Relaxed structures from a DFT study of N on O's site next to a vacancy of O in HfZrO4 (Pc)

They can include metastable forms and reference structures, such as a clean host or a free molecule. Learned potentials proposed many of the starting structures, and made any amorphous part.

A periodic cell (Hf24NO94Zr24, charge +1), relaxed in HSE06:
143
Lattice="-5.2703 -10.0914 5.0721 -5.2277 5.0457 -10.1443 5.2845 -5.0457 -10.1443" pbc="T T T"
Zr -0.133 -1.185 -17.771
O -1.366 -4.86 -16.456
O -1.366 0.193 -16.49
O -0.673 -2.185 -15.951
Hf -2.398 -6.227 -15.182
Hf 0.208 -3.873 -15.228
Hf -2.402 -1.161 -15.217
O -1.166 0.174 -13.958
O -3.777 -5.214 -13.928
O -1.131 -4.859 -13.911
O -3.782 -0.181 -13.946
O -4.528 -7.906 -13.43
O -1.885 -7.224 -13.392
O -4.505 -2.856 -13.396
O 0.801 -2.856 -13.438
O -1.869 -2.187 -13.426
Zr 2.55 -3.986 -12.837
Zr -2.755 -8.91 -12.687
Zr -2.746 -3.858 -12.662
Zr -0.108 -1.209 -12.702
Zr -2.738 1.172 -12.669
Zr -5.354 -6.248 -12.627
Zr -0.066 -6.176 -12.599
O 3.932 -4.848 -11.462
O -4.016 -10.292 -11.409
O -1.388 -9.892 -11.389
O -4.029 -5.223 -11.376
O -1.452 -4.905 -11.366
N 1.312 -4.916 -11.383
O -3.995 -0.181 -11.406
O -1.337 0.165 -11.409
O -3.342 -7.912 -10.885
O -3.301 -2.853 -10.858
O -5.955 -2.19 -10.873
O -0.61 -2.24 -10.927
O -3.324 2.191 -10.877
O -5.949 -7.24 -10.848
O -0.685 -7.21 -10.816
Hf 2.787 -6.136 -10.18
Hf -2.436 -11.279 -10.139
Hf -5.059 -8.936 -10.142
Hf 0.196 -8.912 -10.126
Hf -2.471 -6.267 -10.117
Hf 0.032 -3.963 -10.075
Hf -5.063 -3.862 -10.128
Hf -2.4 -1.18 -10.143
Hf -5.056 1.189 -10.146
O -3.811 -10.267 -8.873
O -1.179 -9.935 -8.863
O -3.827 -5.241 -8.856
O -6.437 -4.863 -8.868
O 4.029 -4.832 -8.904
O -3.776 -0.187 -8.894
O -1.144 0.15 -8.884
O -6.425 0.182 -8.868
O 1.39 -5.255 -8.815
O -1.232 -4.931 -8.821
O 0.861 -2.767 -8.573
O -1.836 -2.245 -8.39
O -1.914 -12.273 -8.334
O -4.531 -7.93 -8.323
O 0.708 -7.949 -8.303
O -1.911 -7.268 -8.318
O -7.164 -7.231 -8.342
O 3.331 -7.211 -8.343
O -4.521 -2.862 -8.34
O -7.165 -2.179 -8.346
O -4.54 2.174 -8.339
Zr -0.155 -11.283 -7.593
Zr -2.764 -8.931 -7.599
Zr 2.503 -8.904 -7.604
Zr -0.137 -6.272 -7.559
Zr -5.404 -6.236 -7.597
Zr -8.021 -3.859 -7.598
Zr -2.787 -3.883 -7.589
Zr 2.48 -3.86 -7.61
Zr -5.398 -1.188 -7.601
Zr -0.102 -1.187 -7.619
Zr -2.764 1.182 -7.608
O -4.027 -0.189 -6.357
O -1.388 0.165 -6.363
O -3.936 -10.414 -6.281
O 1.235 -10.295 -6.312
O -1.331 -9.855 -6.303
O -9.261 -5.233 -6.331
O -4.035 -5.247 -6.312
O 1.231 -5.212 -6.315
O -6.658 -4.863 -6.321
O -1.41 -4.873 -6.313
O 1.892 -2.826 -5.857
O -0.707 -2.23 -5.868
O -0.948 -12.353 -5.808
O -3.323 -7.945 -5.782
O 1.93 -7.888 -5.802
O -5.966 -7.251 -5.79
O -3.354 -2.867 -5.815
O -8.659 -2.819 -5.804
O -5.988 -2.208 -5.812
O -3.321 2.162 -5.791
O -0.698 -7.218 -5.746
Hf 0.177 -13.969 -5.091
Hf -5.053 -8.917 -5.061
Hf 0.246 -8.889 -5.067
Hf -7.701 -6.225 -5.066
Hf 0.179 -3.886 -5.058
Hf -2.424 -1.213 -5.127
Hf -2.454 -6.221 -5.05
Hf -5.082 -3.866 -5.048
Hf -2.339 -11.072 -4.943
O -3.812 -0.231 -3.872
O -1.181 0.135 -3.856
O -3.794 -10.194 -3.75
O -1.166 -9.878 -3.786
O -9.109 -5.222 -3.819
O -3.823 -5.203 -3.791
O -6.464 -4.866 -3.797
O -1.193 -4.867 -3.796
O -1.896 -12.239 -3.25
O -4.56 -7.881 -3.267
O -7.185 -7.221 -3.264
O 0.728 -2.873 -3.285
O -4.554 -2.843 -3.259
O -1.899 -2.187 -3.307
O -1.928 -7.203 -3.244
Zr -2.785 -8.845 -2.463
Zr -5.416 -6.21 -2.518
Zr -0.146 -6.217 -2.524
Zr -2.79 -3.834 -2.523
Zr -0.127 -1.202 -2.525
O -4.049 -10.261 -1.242
O -1.421 -9.908 -1.247
O -4.036 -5.208 -1.247
O -1.405 -4.841 -1.25
O -3.364 -7.877 -0.7
O -5.984 -7.233 -0.726
O -3.386 -2.788 -0.749
O -0.736 -2.178 -0.733
Hf -2.463 -11.265 0.007
Hf -5.087 -8.908 0.003
Hf -2.449 -6.192 0.013
O -3.828 -10.262 1.273
O -3.831 -5.225 1.275
O -4.585 -7.922 1.823

A periodic cell (Hf24NO94Zr24, net moment 1 μB), relaxed in HSE06:
143
Lattice="-5.2703 -10.0914 5.0721 -5.2277 5.0457 -10.1443 5.2845 -5.0457 -10.1443" pbc="T T T"
Zr -0.107 -1.178 -17.743
O -1.371 -4.859 -16.469
O -1.368 0.17 -16.472
O -0.679 -2.186 -15.922
Hf -2.417 -6.232 -15.209
Hf 0.21 -3.875 -15.208
Hf -2.42 -1.182 -15.215
O -3.796 -5.229 -13.942
O -1.169 -4.858 -13.938
O -3.812 -0.212 -13.934
O -1.208 0.234 -13.93
O -4.521 -7.916 -13.41
O -1.89 -7.223 -13.397
O -4.528 -2.879 -13.413
O 0.733 -2.867 -13.403
O -1.899 -2.165 -13.399
Zr -2.753 -8.91 -12.67
Zr -5.377 -6.225 -12.692
Zr -0.129 -6.22 -12.667
Zr -2.767 -3.859 -12.655
Zr 2.504 -3.863 -12.671
Zr -0.132 -1.185 -12.674
Zr -2.787 1.098 -12.642
O -4.013 -10.27 -11.404
O -1.386 -9.904 -11.395
O -4.024 -5.244 -11.384
O 1.254 -5.232 -11.396
O -1.382 -4.861 -11.395
O 3.891 -4.863 -11.406
O -4.011 -0.183 -11.403
O -1.39 0.154 -11.39
O -3.33 -7.899 -10.858
O -5.988 -7.246 -10.897
O -0.692 -7.233 -10.856
O -3.324 -2.862 -10.863
O 1.941 -2.858 -10.866
O -5.95 -2.207 -10.852
O -0.683 -2.196 -10.86
O -3.32 2.177 -10.868
Hf -2.437 -11.26 -10.136
Hf -5.075 -8.896 -10.148
Hf 0.2 -8.916 -10.135
Hf -2.425 -6.219 -10.137
Hf 2.839 -6.216 -10.132
Hf -5.104 -3.926 -10.086
Hf 0.211 -3.875 -10.132
Hf -2.432 -1.203 -10.128
Hf -5.062 1.177 -10.126
O -3.83 -10.264 -8.878
O -1.183 -9.914 -8.878
O -3.758 -5.204 -8.855
O 1.466 -5.221 -8.864
N -6.479 -5.032 -8.86
O -1.157 -4.869 -8.866
O 4.091 -4.864 -8.875
O -3.807 -0.186 -8.876
O -6.436 0.174 -8.866
O -1.179 0.182 -8.873
O -4.602 -7.898 -8.354
O -1.911 -12.266 -8.333
O 0.718 -7.916 -8.33
O -1.921 -7.222 -8.328
O 3.355 -7.227 -8.333
O -4.532 -2.874 -8.31
O 0.726 -2.866 -8.327
O -7.155 -2.196 -8.329
O -1.899 -2.173 -8.332
O -4.536 2.176 -8.334
Zr -0.131 -11.287 -7.61
Zr -2.783 -8.905 -7.606
Zr 2.491 -8.915 -7.602
Zr -5.332 -6.168 -7.565
Zr -0.132 -6.229 -7.595
Zr -7.982 -3.938 -7.642
Zr 2.501 -3.85 -7.587
Zr -2.746 -3.848 -7.586
Zr -5.395 -1.19 -7.592
Zr -0.137 -1.179 -7.609
Zr -2.768 1.182 -7.601
O -4.034 -10.267 -6.339
O 1.229 -10.278 -6.331
O -1.406 -9.903 -6.349
O -9.254 -5.246 -6.345
O -3.998 -5.2 -6.304
O 1.234 -5.231 -6.321
O -1.382 -4.854 -6.32
O -6.625 -4.844 -6.275
O -4.02 -0.18 -6.329
O -1.392 0.186 -6.331
O -0.701 -12.279 -5.797
O -3.355 -7.879 -5.81
O 1.919 -7.9 -5.798
O -6.006 -7.267 -5.844
O -0.711 -7.235 -5.791
O -8.576 -2.866 -5.782
O 1.935 -2.872 -5.767
O -3.326 -2.844 -5.779
O -5.946 -2.168 -5.766
O -0.695 -2.182 -5.792
O -3.339 2.192 -5.792
Hf 0.211 -13.959 -5.08
Hf -2.439 -11.264 -5.081
Hf -5.084 -8.916 -5.078
Hf 0.185 -8.92 -5.078
Hf -7.693 -6.227 -5.067
Hf -2.432 -6.208 -5.065
Hf 0.203 -3.862 -5.061
Hf -2.437 -1.166 -5.064
Hf -5.066 -3.85 -5.039
O -3.826 -10.268 -3.822
O -1.197 -9.911 -3.832
O -9.073 -5.228 -3.806
O -3.811 -5.219 -3.79
O -6.44 -4.869 -3.78
O -1.181 -4.859 -3.787
O -3.824 -0.183 -3.798
O -1.21 0.191 -3.801
O -1.927 -12.258 -3.271
O -4.556 -7.902 -3.288
O -7.175 -7.227 -3.267
O -1.923 -7.216 -3.271
O 0.793 -2.855 -3.261
O -1.893 -2.187 -3.268
O -4.54 -2.862 -3.239
Zr -2.795 -8.895 -2.565
Zr -0.166 -6.255 -2.516
Zr -5.408 -6.222 -2.517
Zr -2.772 -3.864 -2.512
Zr -0.152 -1.178 -2.538
O -4.033 -10.258 -1.286
O -1.41 -9.886 -1.321
O -4.039 -5.228 -1.25
O -1.411 -4.876 -1.244
O -3.358 -7.903 -0.739
O -5.986 -7.231 -0.718
O -3.34 -2.856 -0.706
O -0.716 -2.195 -0.726
Hf -2.463 -11.182 -0.077
Hf -5.094 -8.909 0.005
Hf -2.451 -6.241 0.019
O -3.887 -10.317 1.24
O -3.835 -5.231 1.273
O -4.551 -7.928 1.796

A periodic cell (Hf24NO94Zr24, charge -1), relaxed in HSE06:
143
Lattice="-5.2703 -10.0914 5.0721 -5.2277 5.0457 -10.1443 5.2845 -5.0457 -10.1443" pbc="T T T"
Zr -0.124 -1.18 -17.751
O -1.363 -4.86 -16.474
O -1.353 0.185 -16.47
O -0.674 -2.193 -15.938
Hf -2.402 -6.224 -15.197
Hf 0.218 -3.876 -15.211
Hf -2.402 -1.176 -15.227
O -3.795 -0.185 -13.98
O -3.793 -5.227 -13.942
O -1.161 -4.858 -13.939
O -1.166 0.178 -13.945
O -4.534 -7.921 -13.395
O -1.906 -7.235 -13.417
O -4.524 -2.871 -13.396
O 0.737 -2.856 -13.431
O -1.9 -2.173 -13.413
Zr -2.748 -8.903 -12.667
Zr -5.384 -6.229 -12.67
Zr -2.747 -3.865 -12.67
Zr -0.121 -1.193 -12.666
Zr -2.755 1.178 -12.687
Zr -0.078 -6.19 -12.617
Zr 2.471 -3.907 -12.622
O -4.014 -10.285 -11.402
O -1.386 -9.928 -11.399
O -4.019 -5.229 -11.395
O -1.412 -4.872 -11.396
O 3.933 -4.83 -11.402
O -4.007 -0.183 -11.42
O -1.386 0.2 -11.403
N 1.275 -5.242 -11.323
O -3.33 -7.906 -10.863
O -0.721 -7.273 -10.862
O -5.947 -7.232 -10.857
O -3.323 -2.854 -10.863
O 1.925 -2.779 -10.885
O -5.947 -2.188 -10.862
O -0.699 -2.178 -10.882
O -3.321 2.19 -10.869
Hf 2.793 -6.174 -10.158
Hf -2.419 -1.175 -10.151
Hf -5.059 1.183 -10.152
Hf -2.427 -11.285 -10.12
Hf -5.058 -8.926 -10.145
Hf 0.207 -8.924 -10.143
Hf -2.422 -6.232 -10.137
Hf -5.052 -3.868 -10.138
Hf 0.232 -3.885 -10.138
O -3.807 -10.266 -8.877
O -1.178 -9.908 -8.87
O -3.788 -5.215 -8.869
O -6.423 -4.867 -8.869
O -1.128 -4.899 -8.877
O 4.048 -4.853 -8.88
O -3.808 -0.18 -8.887
O -6.438 0.19 -8.878
O -1.176 0.171 -8.877
O 0.724 -7.898 -8.352
O -1.902 -12.266 -8.319
O -4.543 -7.91 -8.335
O -7.166 -7.216 -8.32
O -1.927 -7.226 -8.32
O 3.308 -7.188 -8.289
O -4.531 -2.865 -8.331
O 0.738 -2.896 -8.311
O -7.16 -2.175 -8.338
O -1.897 -2.188 -8.346
O -4.548 2.177 -8.341
Zr -0.146 -11.282 -7.598
Zr -2.775 -8.912 -7.6
Zr 2.49 -8.902 -7.6
Zr -5.387 -6.225 -7.595
Zr -0.15 -6.245 -7.594
Zr -8.016 -3.864 -7.601
Zr -2.76 -3.859 -7.594
Zr 2.504 -3.872 -7.641
Zr -5.396 -1.178 -7.607
Zr -0.13 -1.195 -7.606
Zr -2.77 1.178 -7.607
O 1.249 -5.228 -6.401
O 1.235 -10.27 -6.328
O -4.032 -10.247 -6.333
O -1.392 -9.89 -6.327
O -9.257 -5.235 -6.331
O -4.023 -5.223 -6.322
O -6.646 -4.855 -6.325
O -1.396 -4.859 -6.328
O -4.02 -0.189 -6.341
O -1.394 0.179 -6.337
O -0.689 -12.258 -5.769
O -3.335 -7.892 -5.783
O 1.919 -7.902 -5.786
O -5.96 -7.226 -5.787
O -0.699 -7.224 -5.755
O -8.588 -2.855 -5.794
O -3.332 -2.855 -5.791
O 1.92 -2.863 -5.76
O -5.959 -2.188 -5.799
O -0.709 -2.196 -5.802
O -3.331 2.183 -5.805
Hf 0.194 -13.96 -5.071
Hf -2.432 -11.248 -5.064
Hf -5.074 -8.911 -5.065
Hf 0.192 -8.919 -5.06
Hf -7.698 -6.217 -5.07
Hf -2.443 -6.213 -5.057
Hf -5.068 -3.859 -5.051
Hf 0.199 -3.875 -5.09
Hf -2.436 -1.171 -5.065
O -3.825 -10.271 -3.801
O -1.191 -9.887 -3.791
O -9.084 -5.224 -3.806
O -3.822 -5.223 -3.796
O -6.45 -4.873 -3.801
O -1.189 -4.861 -3.805
O -3.822 -0.177 -3.822
O -1.186 0.162 -3.806
O -1.921 -12.238 -3.262
O -4.554 -7.918 -3.255
O -7.182 -7.231 -3.269
O 0.701 -2.878 -3.262
O -1.92 -2.176 -3.261
O -1.935 -7.212 -3.244
O -4.547 -2.867 -3.25
Zr -2.781 -8.91 -2.521
Zr -5.415 -6.232 -2.525
Zr -0.155 -6.227 -2.537
Zr -2.783 -3.852 -2.516
Zr -0.147 -1.186 -2.523
O -4.04 -10.282 -1.257
O -1.414 -9.907 -1.25
O -4.037 -5.251 -1.258
O -1.403 -4.866 -1.26
O -3.346 -7.91 -0.709
O -5.975 -7.246 -0.717
O -3.331 -2.9 -0.692
O -0.724 -2.181 -0.72
Hf -2.454 -11.279 0.007
Hf -5.085 -8.925 0.013
Hf -2.457 -6.219 0.004
O -3.827 -10.273 1.271
O -3.836 -5.231 1.274
O -4.56 -7.921 1.815

A periodic cell (Hf24NO94Zr24, charge +1), relaxed in DD-r2SCAN (20.5% exact exchange):
143
Lattice="-5.2573 -10.0683 5.0593 -5.2122 5.0342 -10.1186 5.2723 -5.0342 -10.1186" pbc="T T T"
Zr -0.126 -1.182 -17.727
O -1.35 -4.846 -16.415
O -1.35 0.195 -16.449
O -0.664 -2.178 -15.9
Hf 0.213 -3.866 -15.19
Hf -2.392 -1.158 -15.179
Hf -2.387 -6.21 -15.145
O -3.771 -5.211 -13.895
O -1.131 -4.841 -13.879
O -3.776 -0.189 -13.914
O -1.167 0.181 -13.927
O -4.519 -7.899 -13.388
O -4.498 -2.862 -13.352
O 0.796 -2.856 -13.401
O -1.87 -2.172 -13.383
O -1.881 -7.196 -13.348
Zr 2.549 -3.971 -12.803
Zr -2.743 -8.891 -12.656
Zr -0.104 -1.204 -12.673
Zr -5.334 -6.232 -12.596
Zr -0.062 -6.162 -12.569
Zr -2.734 -3.851 -12.631
Zr -2.726 1.167 -12.638
O -3.993 -10.272 -11.382
O -1.372 -9.866 -11.362
N 1.318 -4.904 -11.35
O 3.934 -4.837 -11.434
O -3.973 -0.186 -11.377
O -1.322 0.168 -11.38
O -4.007 -5.214 -11.347
O -1.44 -4.893 -11.338
O -0.605 -2.232 -10.891
O -3.326 -7.898 -10.847
O -5.927 -7.22 -10.808
O -0.677 -7.191 -10.777
O -3.287 -2.851 -10.819
O -5.932 -2.181 -10.834
O -3.308 2.181 -10.837
Hf 2.784 -6.122 -10.153
Hf -2.426 -11.251 -10.116
Hf -5.043 -8.918 -10.118
Hf 0.199 -8.894 -10.102
Hf -2.461 -6.25 -10.092
Hf 0.035 -3.954 -10.051
Hf -5.046 -3.856 -10.103
Hf -2.391 -1.176 -10.12
Hf -5.04 1.183 -10.121
O -3.804 -10.249 -8.856
O 4.015 -4.814 -8.885
O -3.77 -0.196 -8.873
O -6.412 0.188 -8.85
O -1.147 0.157 -8.865
O -1.179 -9.904 -8.844
O 1.384 -5.251 -8.794
O -3.82 -5.236 -8.837
O -1.231 -4.913 -8.802
O -6.424 -4.845 -8.849
O 0.86 -2.768 -8.546
O -1.833 -2.231 -8.362
O -1.912 -12.234 -8.307
O -4.524 -7.923 -8.292
O 0.702 -7.942 -8.273
O -7.15 -7.204 -8.311
O -1.911 -7.241 -8.286
O 3.318 -7.185 -8.312
O -4.513 -2.866 -8.309
O -7.149 -2.163 -8.316
O -4.532 2.157 -8.307
Zr -0.149 -11.256 -7.577
Zr -2.753 -8.913 -7.58
Zr 2.5 -8.887 -7.585
Zr -5.386 -6.221 -7.579
Zr -7.995 -3.851 -7.581
Zr -2.775 -3.876 -7.569
Zr 2.478 -3.854 -7.59
Zr -5.378 -1.183 -7.584
Zr -0.099 -1.182 -7.6
Zr -2.752 1.177 -7.591
Zr -0.133 -6.258 -7.542
O -3.918 -10.393 -6.268
O 1.242 -10.275 -6.296
O -1.319 -9.835 -6.287
O -9.225 -5.225 -6.316
O -4.013 -5.24 -6.296
O 1.238 -5.204 -6.299
O -1.395 -4.861 -6.297
O -6.629 -4.849 -6.306
O -4.004 -0.194 -6.34
O -1.373 0.168 -6.347
O -0.944 -12.328 -5.786
O -3.308 -7.932 -5.755
O 1.93 -7.875 -5.776
O -5.944 -7.23 -5.763
O -3.339 -2.864 -5.788
O -8.631 -2.815 -5.778
O 1.892 -2.824 -5.83
O -5.967 -2.2 -5.786
O -0.7 -2.222 -5.843
O -3.305 2.153 -5.766
O -0.691 -7.2 -5.719
Hf 0.179 -13.941 -5.079
Hf 0.245 -8.872 -5.054
Hf -7.678 -6.209 -5.055
Hf -2.416 -1.207 -5.112
Hf -5.039 -8.899 -5.05
Hf -2.446 -6.206 -5.038
Hf -5.066 -3.86 -5.038
Hf 0.18 -3.88 -5.046
Hf -2.333 -11.05 -4.932
O -3.806 -0.234 -3.861
O -1.18 0.14 -3.851
O -1.17 -9.848 -3.78
O -9.089 -5.219 -3.813
O -3.819 -5.2 -3.785
O -6.452 -4.847 -3.792
O -1.196 -4.849 -3.79
O -3.789 -10.178 -3.746
O 0.721 -2.879 -3.267
O -1.899 -2.172 -3.289
O -1.895 -12.202 -3.232
O -4.553 -7.875 -3.249
O -7.171 -7.194 -3.246
O -1.928 -7.176 -3.226
O -4.546 -2.847 -3.242
Zr -2.774 -8.828 -2.459
Zr -5.398 -6.194 -2.513
Zr -0.143 -6.202 -2.519
Zr -2.779 -3.829 -2.519
Zr -0.123 -1.198 -2.52
O -4.028 -10.242 -1.239
O -1.407 -9.882 -1.244
O -4.015 -5.2 -1.244
O -1.392 -4.827 -1.248
O -3.348 -7.865 -0.687
O -5.962 -7.212 -0.713
O -3.372 -2.786 -0.736
O -0.729 -2.171 -0.717
Hf -2.455 -11.238 0.006
Hf -5.072 -8.891 0.001
Hf -2.441 -6.178 0.011
O -3.823 -10.247 1.266
O -3.828 -5.223 1.269
O -4.578 -7.916 1.826

A periodic cell (Hf24NO94Zr24, net moment 1 μB), relaxed in DD-r2SCAN (20.5% exact exchange):
143
Lattice="-5.2573 -10.0683 5.0593 -5.2122 5.0342 -10.1186 5.2723 -5.0342 -10.1186" pbc="T T T"
Zr -0.104 -1.175 -17.701
O -1.357 -4.845 -16.43
O -1.355 0.172 -16.433
O -0.672 -2.178 -15.871
Hf -2.41 -6.214 -15.173
Hf 0.21 -3.869 -15.172
Hf -2.412 -1.177 -15.178
O -3.793 -5.224 -13.912
O -1.173 -4.84 -13.908
O -3.805 -0.214 -13.904
O -1.207 0.236 -13.904
O -4.515 -7.91 -13.368
O -1.893 -7.195 -13.355
O -4.522 -2.882 -13.372
O 0.724 -2.873 -13.361
O -1.901 -2.15 -13.356
Zr -5.361 -6.21 -12.663
Zr -2.743 -8.891 -12.641
Zr -0.126 -6.204 -12.638
Zr -2.757 -3.852 -12.626
Zr 2.499 -3.856 -12.642
Zr -0.129 -1.182 -12.646
Zr -2.771 1.103 -12.617
O -3.992 -10.251 -11.378
O -1.373 -9.878 -11.368
O -4.004 -5.237 -11.358
O 1.259 -5.224 -11.369
O -1.369 -4.846 -11.368
O 3.889 -4.848 -11.378
O -3.991 -0.186 -11.376
O -1.376 0.159 -11.366
O -5.969 -7.23 -10.863
O -3.316 -7.886 -10.82
O -0.685 -7.213 -10.818
O -3.312 -2.86 -10.824
O 1.939 -2.855 -10.828
O -5.929 -2.199 -10.813
O -0.678 -2.187 -10.822
O -3.307 2.17 -10.829
Hf -2.43 -11.233 -10.113
Hf -5.059 -8.881 -10.127
Hf 0.2 -8.898 -10.111
Hf -2.418 -6.202 -10.113
Hf 2.831 -6.2 -10.109
Hf -5.088 -3.919 -10.063
Hf 0.21 -3.868 -10.109
Hf -2.426 -1.196 -10.107
Hf -5.048 1.172 -10.104
O -3.826 -10.249 -8.861
O -1.187 -9.884 -8.86
O 4.072 -4.845 -8.857
O -3.805 -0.193 -8.858
O -1.184 0.19 -8.857
O -3.752 -5.199 -8.838
O 1.454 -5.217 -8.847
N -6.466 -5.02 -8.84
O -1.16 -4.851 -8.849
O -6.426 0.18 -8.849
O -1.914 -12.227 -8.303
O -4.595 -7.892 -8.326
O 0.709 -7.91 -8.301
O -1.922 -7.195 -8.299
O 3.338 -7.199 -8.303
O -4.528 -2.88 -8.281
O 0.716 -2.871 -8.297
O -7.144 -2.18 -8.3
O -1.903 -2.156 -8.304
O -4.531 2.159 -8.305
Zr -0.13 -11.26 -7.593
Zr -2.773 -8.886 -7.591
Zr 2.486 -8.896 -7.586
Zr -0.13 -6.214 -7.579
Zr -7.961 -3.928 -7.622
Zr -2.737 -3.841 -7.57
Zr 2.496 -3.844 -7.571
Zr -5.38 -1.187 -7.576
Zr -0.137 -1.175 -7.594
Zr -2.76 1.178 -7.585
Zr -5.317 -6.157 -7.547
O 1.235 -10.259 -6.317
O -4.014 -10.248 -6.326
O -1.393 -9.876 -6.335
O -9.224 -5.237 -6.33
O -3.98 -5.191 -6.291
O 1.238 -5.222 -6.307
O -6.601 -4.829 -6.259
O -1.37 -4.841 -6.306
O -4.001 -0.184 -6.315
O -1.38 0.189 -6.318
O -0.696 -12.247 -5.771
O -3.343 -7.865 -5.786
O 1.917 -7.887 -5.773
O -5.987 -7.246 -5.816
O -0.706 -7.215 -5.766
O -8.551 -2.863 -5.756
O -3.314 -2.842 -5.753
O -0.691 -2.174 -5.768
O -3.326 2.182 -5.766
O 1.933 -2.87 -5.74
O -5.928 -2.159 -5.741
Hf 0.208 -13.93 -5.069
Hf -2.434 -11.236 -5.072
Hf -5.071 -8.899 -5.068
Hf 0.184 -8.902 -5.068
Hf -7.675 -6.209 -5.053
Hf -2.427 -6.192 -5.054
Hf 0.201 -3.856 -5.051
Hf -2.432 -1.162 -5.054
Hf -5.054 -3.844 -5.029
O -3.825 -10.252 -3.818
O -1.203 -9.88 -3.827
O -9.058 -5.223 -3.801
O -3.809 -5.215 -3.786
O -6.431 -4.851 -3.774
O -1.185 -4.84 -3.782
O -3.823 -0.191 -3.794
O -1.215 0.198 -3.797
O -1.932 -12.219 -3.256
O -4.553 -7.895 -3.273
O -1.926 -7.188 -3.254
O -1.899 -2.171 -3.251
O -7.165 -7.199 -3.247
O -4.537 -2.868 -3.222
O 0.777 -2.858 -3.244
Zr -2.786 -8.877 -2.562
Zr -5.392 -6.207 -2.513
Zr -0.163 -6.238 -2.512
Zr -2.765 -3.857 -2.509
Zr -0.153 -1.174 -2.534
O -4.016 -10.238 -1.286
O -1.399 -9.861 -1.318
O -4.02 -5.22 -1.248
O -1.399 -4.861 -1.243
O -3.347 -7.89 -0.727
O -5.967 -7.211 -0.705
O -3.329 -2.854 -0.694
O -0.712 -2.186 -0.713
Hf -2.458 -11.157 -0.08
Hf -5.081 -8.892 0.002
Hf -2.446 -6.224 0.015
O -3.885 -10.301 1.231
O -3.834 -5.227 1.265
O -4.549 -7.922 1.8
